Relaxed structures from a DFT study of Be on In's site at the In core of the 30° Shockley partial in InP (F-43m)

They can include metastable forms and reference structures, such as a clean host or a free molecule. Learned potentials proposed many of the starting structures, and made any amorphous part.

The host after the guest has left (288 In and 288 P atoms), relaxed in r2SCAN:
576
Lattice="22.3452 -20.4671 0.9988 21.172 20.4671 -0.9253 0 0 16.707" pbc="T T T"
P 13.006 9.794 -0.403
P 27.511 9.781 -0.254
In 15.434 10.64 -0.277
In 29.909 10.641 -0.346
P 15.463 13.204 -0.255
In 17.97 3.838 -0.151
P 17.896 6.389 -0.224
P 25.139 6.377 -0.191
In 20.314 7.228 -0.188
In 27.544 7.226 -0.249
P 20.285 9.784 -0.206
In 22.699 10.629 -0.2
P 22.701 13.186 -0.164
In 17.89 14.048 -0.176
In 25.106 14.036 -0.198
In 25.209 3.822 -0.127
P 17.962 16.606 -0.087
P 25.133 16.592 -0.116
In 20.387 17.475 -0.063
In 15.86 0.445 0.038
In 22.928 0.415 0.022
P 13.523 -0.478 0.142
In 27.989 -2.984 0.249
In 13.548 -3.034 0.295
P 30.527 -7.228 0.398
P 32.979 -3.752 0.399
In 11.176 -6.568 0.484
In 32.95 -6.332 0.495
P 11.226 -4.052 0.495
P 8.737 -7.283 0.619
In 6.348 -3.003 0.738
In 35.422 -2.914 0.847
P 6.4 -0.44 0.871
In 4.069 0.474 0.99
P 42.941 -0.432 1.087
In 40.538 0.427 1.148
P 4.412 3.008 1.244
P 35.583 -0.376 1.254
In 6.862 3.838 1.306
P 6.923 6.393 1.422
In 35.912 3.889 1.521
P 9.978 -0.636 1.633
P 35.965 6.44 1.559
In 9.361 7.21 1.619
P 11.893 2.925 1.72
P 33.515 3.11 1.7
In 31.137 7.298 1.709
P 31.127 9.842 1.731
In 11.796 10.673 1.669
In 14.303 3.83 1.847
P 14.244 6.387 1.767
P 28.757 6.391 1.832
P 16.654 9.789 1.82
In 26.311 10.628 1.844
In 28.814 3.832 1.911
P 21.524 6.378 1.909
In 16.669 7.232 1.852
In 23.936 7.224 1.9
P 23.903 9.781 1.886
In 19.075 10.635 1.879
P 19.093 13.193 1.913
P 26.305 13.184 1.877
In 21.507 14.047 1.932
P 31.27 -0.448 2.006
P 19.184 2.977 1.959
P 26.416 2.972 1.965
In 21.598 3.823 1.978
P 21.569 16.605 2.02
In 23.979 17.471 1.996
P 24.144 -0.445 2.114
In 12.246 0.414 2.144
In 19.349 0.428 2.14
In 26.534 0.418 2.082
In 21.933 -16.617 2.245
P 16.947 -0.424 2.188
P 19.525 -17.482 2.291
P 22.002 -14.059 2.333
In 24.419 -13.209 2.341
In 21.99 -6.392 2.342
P 21.922 -3.838 2.266
In 17.101 -2.978 2.301
In 24.335 -2.994 2.276
In 17.196 -13.191 2.397
P 17.198 -10.637 2.426
P 24.443 -10.65 2.373
In 19.607 -9.793 2.376
In 26.864 -9.805 2.419
P 19.579 -7.237 2.359
P 26.853 -7.247 2.389
In 14.751 -6.403 2.449
P 14.708 -3.845 2.41
P 29.227 -3.839 2.367
In 31.644 -2.948 2.414
In 29.276 -6.396 2.467
In 9.963 -3.101 2.478
In 33.507 0.663 2.471
P 31.728 -10.682 2.565
In 12.374 -9.818 2.569
P 12.356 -7.267 2.61
P 34.165 -7.22 2.609
In 7.532 -6.435 2.716
In 36.598 -6.393 2.825
P 7.559 -3.882 2.776
In 7.827 0.433 2.804
P 36.658 -3.833 2.914
In 39.105 -3.004 3.01
P 2.979 -0.436 3.091
In 0.592 0.439 3.14
P 39.356 -0.453 3.224
In 36.959 0.38 3.329
P 8.137 2.933 3.378
P 37.094 2.962 3.564
In 10.593 3.729 3.747
P 10.585 6.313 3.73
In 34.77 7.265 3.67
In 32.371 3.993 3.808
P 32.337 6.523 3.795
In 13.001 7.217 3.838
P 13.006 9.79 3.778
In 29.922 10.663 3.834
In 27.557 7.233 3.93
P 27.524 9.791 3.923
In 15.433 10.636 3.9
P 15.46 13.197 3.92
P 15.526 2.974 3.973
P 30.029 2.961 3.971
In 17.953 3.821 4.031
P 17.887 6.378 3.954
P 25.151 6.379 3.986
In 20.307 7.226 3.99
P 20.285 9.785 3.971
In 22.7 10.636 3.977
P 22.713 13.197 4.012
In 17.884 14.04 4.004
In 25.123 14.055 3.979
In 30.068 0.374 4.101
P 22.818 2.972 4.074
In 25.223 3.822 4.056
P 17.954 16.596 4.097
P 25.189 16.618 4.059
In 20.371 17.466 4.118
P 27.684 -0.457 4.198
P 20.582 -0.435 4.217
In 15.661 0.429 4.239
In 22.977 0.42 4.208
P 23.133 -17.471 4.329
In 25.552 -16.608 4.338
In 18.312 -16.625 4.39
P 25.629 -14.051 4.433
In 20.794 -13.207 4.428
P 23.203 -7.243 4.438
P 18.316 -3.838 4.383
P 25.556 -3.848 4.383
In 20.718 -2.987 4.351
In 27.975 -2.994 4.43
P 13.221 -0.432 4.37
P 18.386 -14.062 4.471
In 28.054 -13.205 4.501
P 20.81 -10.647 4.462
P 28.091 -10.643 4.519
In 15.999 -9.798 4.527
In 23.224 -9.8 4.458
P 15.974 -7.246 4.52
In 18.376 -6.393 4.451
In 25.622 -6.402 4.466
In 13.475 -2.983 4.476
P 13.601 -10.657 4.623
In 30.519 -9.792 4.633
P 30.533 -7.219 4.574
P 32.991 -3.727 4.552
In 11.113 -6.357 4.671
In 32.954 -6.31 4.666
P 11.058 -3.765 4.689
P 8.731 -7.251 4.797
In 6.433 -2.996 4.907
In 35.457 -2.957 5.015
P 6.737 -0.436 4.996
In 4.29 0.431 5.133
P 42.909 -0.443 5.272
In 40.528 0.437 5.332
In 33.555 0.659 5.328
P 4.445 2.986 5.41
P 35.839 -0.458 5.477
In 6.883 3.821 5.463
P 6.933 6.383 5.585
In 35.949 3.876 5.682
P 35.977 6.433 5.742
In 9.364 7.211 5.788
In 11.793 10.682 5.844
P 11.841 2.89 5.927
P 33.542 3.151 5.882
P 14.23 6.363 5.948
In 31.133 7.303 5.903
P 31.126 9.847 5.913
In 14.273 3.799 6.035
P 28.759 6.38 6.01
In 16.657 7.22 6.029
P 16.648 9.781 5.998
In 26.309 10.623 6.018
P 19.19 2.979 6.131
P 26.432 2.972 6.148
In 28.841 3.814 6.062
P 21.526 6.379 6.083
In 23.938 7.223 6.073
P 23.901 9.779 6.061
In 19.07 10.631 6.057
P 19.092 13.19 6.092
P 26.297 13.178 6.058
In 21.507 14.048 6.106
P 31.367 -0.395 6.177
In 21.602 3.824 6.151
P 21.572 16.607 6.192
In 23.981 17.482 6.157
P 16.967 -0.433 6.285
P 24.162 -0.44 6.32
In 19.362 0.428 6.275
In 26.559 0.419 6.305
In 21.924 -16.611 6.423
P 19.517 -17.474 6.464
P 22.002 -14.054 6.51
In 24.415 -13.196 6.518
P 24.445 -10.639 6.549
P 19.581 -7.234 6.544
In 21.993 -6.391 6.524
P 14.709 -3.853 6.536
P 21.924 -3.835 6.453
P 29.254 -3.815 6.537
In 17.101 -2.985 6.457
In 24.337 -2.991 6.459
In 17.202 -13.189 6.574
P 17.203 -10.634 6.611
In 19.61 -9.79 6.557
In 26.868 -9.795 6.599
P 26.863 -7.236 6.565
In 14.757 -6.408 6.606
In 29.286 -6.374 6.641
In 31.678 -2.906 6.577
In 12.102 0.406 6.565
P 31.729 -10.681 6.739
In 12.373 -9.821 6.701
P 12.358 -7.272 6.698
P 34.16 -7.211 6.785
In 7.526 -6.449 6.908
In 9.926 -3.1 6.917
In 36.601 -6.409 7.007
P 7.527 -3.901 6.998
P 36.667 -3.858 7.1
In 39.105 -3.004 7.195
P 3.005 -0.423 7.189
In 7.681 0.451 7.229
In 0.607 0.44 7.276
P 39.41 -0.461 7.428
In 37.031 0.389 7.583
P 8.091 2.969 7.58
P 9.931 -0.626 7.742
P 37.11 2.97 7.751
In 34.766 7.296 7.835
In 10.56 3.749 7.943
P 10.575 6.327 7.909
In 32.402 3.95 8.033
P 32.352 6.494 7.969
In 12.996 7.222 8.013
P 13.005 9.794 7.95
In 29.909 10.641 8.017
P 15.554 2.979 8.145
P 17.894 6.391 8.129
In 27.551 7.221 8.101
P 20.284 9.786 8.148
P 27.513 9.777 8.099
In 15.435 10.635 8.08
P 15.465 13.195 8.105
P 30.04 2.985 8.155
In 17.968 3.84 8.201
In 25.219 3.819 8.226
P 25.144 6.375 8.163
In 20.313 7.231 8.165
In 22.697 10.632 8.152
P 22.698 13.188 8.19
In 17.888 14.046 8.185
In 25.104 14.038 8.155
P 25.13 16.594 8.238
In 30.234 0.419 8.349
P 22.811 2.97 8.251
P 17.962 16.604 8.283
In 20.385 17.474 8.298
P 20.536 -0.428 8.399
P 27.812 -0.429 8.381
In 15.858 0.445 8.39
In 22.943 0.416 8.388
P 23.139 -17.471 8.497
In 25.561 -16.61 8.497
In 20.703 -2.98 8.528
P 13.521 -0.477 8.495
In 18.324 -16.622 8.574
P 18.396 -14.06 8.648
P 25.633 -14.053 8.599
In 20.801 -13.203 8.607
P 20.819 -10.644 8.64
In 23.232 -9.794 8.637
P 23.216 -7.237 8.615
In 18.364 -6.384 8.629
In 25.635 -6.39 8.642
P 18.295 -3.828 8.562
P 25.577 -3.834 8.558
In 13.548 -3.033 8.648
In 27.997 -2.976 8.599
In 28.061 -13.215 8.669
P 28.094 -10.65 8.693
In 15.988 -9.787 8.703
P 15.956 -7.231 8.7
P 30.533 -7.218 8.747
P 32.985 -3.713 8.733
P 13.577 -10.616 8.798
In 30.519 -9.792 8.807
In 11.176 -6.567 8.839
In 32.949 -6.293 8.841
P 11.226 -4.05 8.849
In 33.537 0.624 8.846
P 8.736 -7.283 8.976
In 6.346 -3.002 9.092
In 35.457 -2.946 9.177
P 6.395 -0.439 9.226
In 4.061 0.474 9.346
P 42.968 -0.436 9.459
In 40.57 0.425 9.536
P 35.78 -0.45 9.617
P 4.408 3.008 9.598
In 6.86 3.838 9.659
In 35.915 3.898 9.837
P 6.922 6.394 9.775
P 35.979 6.447 9.899
P 9.976 -0.635 9.985
In 9.36 7.211 9.972
In 11.794 10.679 10.019
P 11.892 2.925 10.073
P 33.576 3.008 10.051
P 14.243 6.387 10.119
In 31.149 7.291 10.073
P 31.13 9.836 10.093
In 14.302 3.83 10.2
In 28.824 3.831 10.226
P 28.762 6.392 10.186
In 16.669 7.232 10.207
In 23.935 7.226 10.249
P 16.653 9.789 10.179
P 23.903 9.782 10.237
In 19.074 10.635 10.236
In 26.311 10.628 10.194
P 26.304 13.185 10.229
P 19.182 2.979 10.31
P 26.427 2.97 10.319
In 21.595 3.825 10.326
P 21.523 6.38 10.26
P 19.093 13.192 10.273
In 21.507 14.047 10.288
In 26.58 0.415 10.445
P 21.568 16.605 10.38
In 23.978 17.472 10.353
P 16.944 -0.424 10.541
P 24.178 -0.438 10.475
P 31.549 -0.333 10.45
In 12.243 0.414 10.497
In 19.345 0.43 10.491
P 19.533 -17.479 10.645
In 21.939 -16.615 10.6
P 21.93 -3.832 10.62
In 24.345 -2.989 10.63
P 22.008 -14.056 10.688
In 17.207 -13.186 10.743
In 24.423 -13.204 10.694
P 24.449 -10.644 10.726
In 19.612 -9.787 10.729
P 19.585 -7.232 10.712
P 26.865 -7.235 10.741
In 21.997 -6.387 10.695
P 29.257 -3.814 10.71
In 17.101 -2.977 10.655
In 31.662 -2.855 10.745
P 17.205 -10.631 10.778
In 26.869 -9.795 10.772
In 14.751 -6.402 10.802
In 29.288 -6.373 10.813
P 14.707 -3.845 10.763
In 9.962 -3.101 10.831
P 31.727 -10.681 10.917
In 12.375 -9.817 10.92
P 12.356 -7.266 10.963
P 34.161 -7.213 10.953
In 7.532 -6.433 11.071
P 7.559 -3.881 11.13
In 36.597 -6.402 11.185
In 7.826 0.434 11.156
P 36.656 -3.844 11.275
In 39.093 -2.989 11.37
P 2.982 -0.436 11.455
In 0.594 0.439 11.516
P 39.343 -0.438 11.606
In 36.953 0.459 11.674
P 8.136 2.934 11.731
P 37.109 3.013 11.908
In 34.767 7.258 12.002
In 10.593 3.73 12.1
In 32.374 3.908 12.084
P 10.585 6.314 12.083
P 32.352 6.459 12.146
P 13.005 9.792 12.127
In 13.001 7.218 12.19
In 29.923 10.663 12.189
P 15.525 2.974 12.325
P 30.012 2.99 12.329
P 17.887 6.378 12.308
P 25.148 6.383 12.336
In 20.306 7.225 12.343
In 27.552 7.239 12.272
P 20.286 9.783 12.325
P 27.522 9.796 12.274
In 15.432 10.639 12.259
In 22.7 10.636 12.329
P 15.458 13.201 12.285
In 25.124 14.054 12.332
In 30.16 0.427 12.418
P 22.812 2.973 12.422
In 17.952 3.821 12.383
In 25.215 3.827 12.394
P 22.715 13.195 12.366
In 17.881 14.047 12.361
P 25.192 16.616 12.413
In 22.972 0.421 12.549
P 17.945 16.605 12.456
In 20.367 17.466 12.476
P 20.578 -0.435 12.565
P 27.768 -0.438 12.564
In 15.658 0.429 12.591
P 23.133 -17.47 12.688
In 18.34 -16.612 12.745
In 25.553 -16.607 12.694
P 18.316 -3.839 12.735
P 25.574 -3.836 12.737
In 20.719 -2.987 12.703
P 13.219 -0.433 12.723
P 18.394 -14.052 12.823
P 25.629 -14.051 12.788
In 20.802 -13.199 12.782
P 20.816 -10.64 12.816
In 23.23 -9.793 12.811
P 23.212 -7.235 12.791
In 18.376 -6.393 12.803
In 25.632 -6.393 12.817
In 13.475 -2.984 12.83
In 27.997 -2.983 12.767
In 28.053 -13.204 12.855
P 28.09 -10.643 12.872
In 15.998 -9.802 12.877
P 15.973 -7.248 12.872
P 30.528 -7.22 12.924
P 32.966 -3.74 12.896
P 13.599 -10.663 12.973
In 30.517 -9.793 12.985
In 11.113 -6.357 13.025
In 32.949 -6.322 13.015
P 11.057 -3.765 13.042
P 8.731 -7.251 13.151
In 6.435 -2.995 13.26
In 35.413 -2.995 13.354
P 6.742 -0.436 13.351
In 4.297 0.432 13.49
P 42.891 -0.442 13.644
In 40.506 0.436 13.711
P 35.719 -0.444 13.754
P 4.448 2.986 13.765
In 6.885 3.822 13.816
P 6.934 6.384 13.938
In 35.98 3.909 14.025
P 35.968 6.452 14.091
In 9.365 7.211 14.141
In 33.541 0.669 14.156
P 33.557 3.15 14.223
In 31.142 7.285 14.237
In 11.796 10.677 14.196
P 11.842 2.89 14.28
P 14.23 6.364 14.301
P 31.128 9.832 14.262
In 14.274 3.799 14.389
In 28.796 3.847 14.398
P 21.525 6.378 14.435
P 28.752 6.402 14.359
In 16.658 7.219 14.383
In 23.936 7.224 14.424
P 16.65 9.78 14.353
P 23.901 9.779 14.414
In 19.072 10.63 14.41
In 26.309 10.623 14.37
P 19.095 13.189 14.442
P 26.299 13.178 14.412
P 19.188 2.977 14.483
P 26.408 2.974 14.492
In 21.599 3.824 14.501
In 21.51 14.046 14.459
P 21.576 16.605 14.544
In 23.985 17.48 14.51
P 16.963 -0.435 14.636
P 31.368 -0.439 14.586
In 19.357 0.427 14.623
In 26.541 0.42 14.624
P 24.149 -0.442 14.659
P 19.52 -17.474 14.828
In 21.929 -16.609 14.782
P 21.925 -3.836 14.805
In 17.099 -2.987 14.81
In 24.339 -2.992 14.808
P 22.002 -14.052 14.866
In 17.205 -13.186 14.925
In 24.415 -13.195 14.873
P 24.446 -10.638 14.903
In 19.609 -9.79 14.909
P 19.58 -7.234 14.897
P 26.863 -7.234 14.919
In 21.993 -6.391 14.876
P 14.707 -3.856 14.889
P 29.25 -3.817 14.893
In 12.105 0.406 14.919
P 17.2 -10.633 14.964
In 26.868 -9.795 14.952
In 14.756 -6.411 14.958
In 29.287 -6.382 14.995
In 31.689 -2.978 14.957
P 31.729 -10.681 15.091
In 12.373 -9.827 15.052
P 12.358 -7.277 15.051
P 34.16 -7.216 15.134
In 7.526 -6.447 15.26
In 9.928 -3.1 15.271
In 36.591 -6.388 15.364
P 7.528 -3.9 15.351
P 36.637 -3.823 15.464
In 39.084 -2.995 15.547
P 3.009 -0.424 15.543
In 0.613 0.439 15.63
In 7.687 0.451 15.583
P 39.277 -0.437 15.78
In 36.889 0.457 15.926
P 8.093 2.97 15.933
P 9.935 -0.626 16.097
P 37.093 3.01 16.113
In 34.76 7.287 16.198
In 10.563 3.75 16.297
In 32.335 3.928 16.349
P 10.576 6.328 16.262
P 32.346 6.473 16.317
In 12.998 7.221 16.367
P 15.556 2.978 16.499
P 29.98 3.005 16.494
In 30.127 0.462 16.639
P 22.805 2.969 16.603
P 20.525 -0.432 16.747
P 27.75 -0.44 16.716
P 23.142 -17.472 16.854
In 18.33 -16.615 16.93
In 25.563 -16.61 16.852
P 18.292 -3.831 16.914
P 25.57 -3.839 16.912
In 20.7 -2.983 16.879
P 18.388 -14.055 17.004
P 25.632 -14.053 16.953
In 20.797 -13.203 16.962
In 28.061 -13.219 17.022
P 28.091 -10.654 17.047
P 20.815 -10.645 16.993
In 23.229 -9.796 16.991
P 23.212 -7.239 16.968
In 18.361 -6.388 16.982
In 25.63 -6.395 16.996
In 15.983 -9.792 17.058
P 15.953 -7.235 17.054
P 13.572 -10.625 17.153
In 30.517 -9.801 17.161
